Crystal record: AuIn2SbTe2 (I-4m2)

This crystal was derived from AgIn2SbTe2 (I-4m2; itself a constructed crystal) by replacing Ag by Au.

Method
The geometry is from r2SCAN (our DFT code, 500 eV cutoff) under symmetry constraints. Values from PBEsol (VASP) and the machine-learned potential PET-OMAD-S follow a separate relaxation.

Computing times, on virtual CPUs of a shared AMD EPYC server
Method | k-points | One run
r2SCAN (our DFT code) | 5×5×5 | 66 s on 1 CPU
r2SCAN (VASP) | 5×5×5 | not given
PBEsol (VASP) | 5×5×5 | not given
LAK (VASP) | 5×5×5 | not given
TM (VASP) | 5×5×5 | not given
HSE06 (our DFT code) | 4×4×4 | 93 s on 2 CPUs
CAM-B3LYP (our DFT code) | 4×4×4 | 2 min on 2 CPUs
PET-OMAD-S | n/a | under 1 s on 1 CPU
One run is the wall time to compute the 6-atom cell from scratch, at fixed geometry with those k-points, plus any analysis of its bands, orbitals and charges, which differs between methods. Semilocal runs correct the energies, forces and stresses of HSE06 (our DFT code) and CAM-B3LYP (our DFT code) for a coarse k-mesh, and a single run's time leaves them out.

Properties
Formation energy (eV/atom): r2SCAN gives −0.267, PBEsol gives −0.128, PET-OMAD-S gives −0.124
Volume per atom (Å³): r2SCAN gives 34.06, PBEsol gives 33.35, PET-OMAD-S gives 33.41
Bulk modulus (GPa): PBEsol gives 47, PET-OMAD-S gives 46
Shear modulus (GPa): PBEsol gives 16, PET-OMAD-S gives 11
Debye temperature from elasticity (K): PBEsol gives 162, PET-OMAD-S gives 135
Highest TO phonon at Γ (cm⁻¹): r2SCAN gives 174, PBEsol gives 174, PET-OMAD-S gives 176

It has no band gap in r2SCAN. It has none in HSE06 either. CAM-B3LYP typically makes a semiconductor's gap 2.5 eV too wide. The hybrid CAM-B3LYP in our DFT code disagrees on the band gap, giving 2.08 eV.

Stability
At 0 K, r2SCAN finds no imaginary vibration at the zone centre, though PET-OMAD-S finds a vibration that is very soft or unstable.

Structure
The crystal is tetragonal, I-4m2 (No. 119), with a = 4.603 Å, c = 19.291 Å. Its sites are Au 2a (0, 0, 0); In 4e (0, 0, 0.3349); Sb 2c (0, 1/2, 1/4); Te 4f (1/2, 0, 0.0773). In has 2 Sb at 2.82 and 2 Te at 2.86 Å.